Relaxed surfaces of Ca5Pd2 (C2/c)

Miller indices refer to the conventional cell with roughly a = 16.5 Å, b = 6.7 Å, c = 7.7 Å, beta = 97.3°. A slab's termination, or an adsorbate's site, needn't be the most stable one. Unless it was free, the lattice is the bulk crystal's, which may come from another functional.

A (100) slab (10 Ca and 4 Pd atoms), relaxed in r2SCAN:
14
Lattice="6.6962 0 0 0 7.668 0 0 0 22.1193" pbc="T T F"
Ca 6.212 3.518 7.597
Ca 0.484 7.352 7.597
Pd 5.408 1.347 9.339
Pd 1.288 5.181 9.339
Ca 2.695 2.562 9.481
Ca 4.002 6.396 9.481
Ca 6.203 3.659 11.06
Ca 0.494 7.493 11.06
Ca 4.002 0.921 12.638
Ca 2.695 4.755 12.638
Pd 1.288 2.137 12.78
Pd 5.408 5.971 12.78
Ca 6.212 3.799 14.522
Ca 0.484 7.633 14.522

A (100) slab with H added as an adsorbate (10 Ca, 1 H and 4 Pd atoms), relaxed in r2SCAN with the first 8 atoms held:
15
Lattice="6.6962 0 0 0 7.668 0 0 0 22.1193" pbc="T T F"
Ca 6.212 3.518 6.347
Ca 0.484 7.352 6.347
Pd 5.408 1.347 8.089
Pd 1.288 5.181 8.089
Ca 2.695 2.562 8.231
Ca 4.002 6.396 8.231
Ca 6.203 3.659 9.81
Ca 0.494 7.493 9.81
Pd 1.364 2.128 11.442
Ca 2.639 4.781 11.392
Pd 5.38 5.903 11.484
Ca 4.004 0.909 11.621
Ca 0.243 0.021 13.284
Ca 6.124 3.609 13.255
H 5.258 1.509 13.583

A (100) slab with H added as an adsorbate (10 Ca, 1 H and 4 Pd atoms), relaxed in r2SCAN with the first 8 atoms held:
15
Lattice="6.6962 0 0 0 7.668 0 0 0 22.1193" pbc="T T F"
Ca 6.212 3.518 6.347
Ca 0.484 7.352 6.347
Pd 5.408 1.347 8.089
Pd 1.288 5.181 8.089
Ca 2.695 2.562 8.231
Ca 4.002 6.396 8.231
Ca 6.203 3.659 9.81
Ca 0.494 7.493 9.81
Ca 3.86 0.843 11.379
Ca 2.614 4.878 11.383
Pd 1.238 2.262 11.548
Pd 5.386 5.921 11.467
H 2.035 7.091 11.603
Ca 0.507 7.591 13.139
Ca 6.136 3.786 13.297

A (100) slab with H added as an adsorbate (10 Ca, 1 H and 4 Pd atoms), relaxed in r2SCAN with the first 8 atoms held:
15
Lattice="6.6962 0 0 0 7.668 0 0 0 22.1193" pbc="T T F"
Ca 6.212 3.518 6.347
Ca 0.484 7.352 6.347
Pd 5.408 1.347 8.089
Pd 1.288 5.181 8.089
Ca 2.695 2.562 8.231
Ca 4.002 6.396 8.231
Ca 6.203 3.659 9.81
Ca 0.494 7.493 9.81
Ca 3.999 0.969 11.399
Ca 2.722 4.796 11.43
Pd 5.418 6.005 11.52
Pd 1.373 2.222 11.672
H 1.838 3.147 13.055
Ca 0.443 0.071 13.262
Ca 6.296 3.921 13.325
